Relaxed surfaces of Sc3RuSi3 (C2/m)

Miller indices refer to the conventional cell with roughly a = 9.9 Å, b = 4.0 Å, c = 12.8 Å, beta = 110.3°. A slab's termination, or an adsorbate's site, needn't be the most stable one. Unless it was free, the lattice is the bulk crystal's, which may come from another functional.

A (20-1) slab (6 Ru, 18 Sc and 18 Si atoms), relaxed in r2SCAN:
42
Lattice="4.0384 0 0 2.0192 12.0957 0 0 0 28.2454" pbc="T T F"
Si 4.038 5.487 7.61
Sc 2.019 7.599 7.636
Sc 2.019 11.191 7.918
Sc 4.038 2.808 7.965
Si 2.019 0.918 8.392
Si 4.038 9.332 8.395
Ru 2.019 4.982 8.659
Ru 4.038 7.103 9.41
Si 2.019 2.84 9.871
Si 4.038 11.177 9.993
Si 2.019 6.532 10.483
Sc 2.019 9.329 10.452
Sc 4.038 0.91 10.586
Sc 4.038 4.492 10.781
Sc 4.038 7.442 12.397
Si 2.019 5.393 12.698
Sc 4.038 11.002 12.743
Sc 2.019 2.616 12.862
Si 4.038 0.739 13.341
Si 2.019 9.055 13.36
Ru 4.038 4.794 13.697
Ru 2.019 6.898 14.548
Si 4.038 2.637 14.886
Si 2.019 10.953 14.904
Sc 4.038 9.076 15.383
Sc 2.019 0.69 15.503
Si 4.038 6.299 15.547
Sc 2.019 4.25 15.849
Sc 2.019 7.2 17.465
Sc 2.019 10.782 17.659
Sc 4.038 2.363 17.793
Si 4.038 5.16 17.763
Si 2.019 0.515 18.252
Si 4.038 8.852 18.374
Ru 2.019 4.589 18.836
Ru 4.038 6.71 19.586
Si 2.019 2.36 19.85
Si 4.038 10.775 19.853
Sc 4.038 0.501 20.327
Sc 2.019 8.884 20.28
Sc 4.038 4.093 20.609
Si 2.019 6.205 20.635
